Relaxed structures from a DFT study of a free-standing (100) film of 6 cation layers cut from antipolar orthorhombic (Pbca) ZrO2; indexed on a 10.1 × 5.3 × 5.1 Å cell, with 2 HF taken up on each face per 27 Å² cell

They can include metastable forms, forms that only their symmetry keeps from distorting, and reference structures, such as a clean host or a free molecule. Many lattices were held, and may come from another functional. Learned potentials proposed many of the starting structures, and made any amorphous part.

A film (4 F, 4 H, 24 O and 12 Zr atoms), relaxed in r2SCAN+rVV10:
44
Lattice="5.0853 0 0 0 5.2627 0 0 0 29.8" pbc="T T F"
F 1.721 0.602 6.983
F 4.264 2.004 6.984
H 1.607 2.832 6.994
H 4.149 5.038 6.995
O 1.857 3.227 7.839
O 4.399 4.642 7.84
Zr 3.809 2.769 8.704
Zr 1.267 5.099 8.703
O 2.581 1.232 9.645
O 0.039 1.374 9.645
O 0.01 3.89 10.08
O 2.553 3.979 10.079
Zr 3.853 0.154 11.027
Zr 1.311 2.451 11.027
O 0.68 0.643 11.976
O 3.223 1.962 11.976
O 0.673 3.276 12.785
O 3.216 4.592 12.785
Zr 3.846 2.794 13.736
Zr 1.303 5.074 13.736
O 0.002 1.243 14.674
O 2.545 1.362 14.673
O 2.569 3.875 15.126
O 0.026 3.993 15.127
Zr 3.811 0.162 16.064
Zr 1.268 2.442 16.064
O 1.899 0.645 17.015
O 4.441 1.961 17.014
O 1.892 3.275 17.823
O 4.434 4.593 17.824
Zr 3.804 2.785 18.773
Zr 1.261 5.082 18.773
O 0.02 1.347 19.72
O 2.562 1.258 19.72
O 5.075 3.863 20.155
O 2.533 4.005 20.155
Zr 3.848 0.138 21.096
Zr 1.305 2.467 21.096
O 0.715 0.596 21.961
O 3.258 2.01 21.961
H 0.963 0.201 22.807
H 3.506 2.407 22.805
F 0.854 3.234 22.817
F 3.397 4.634 22.816
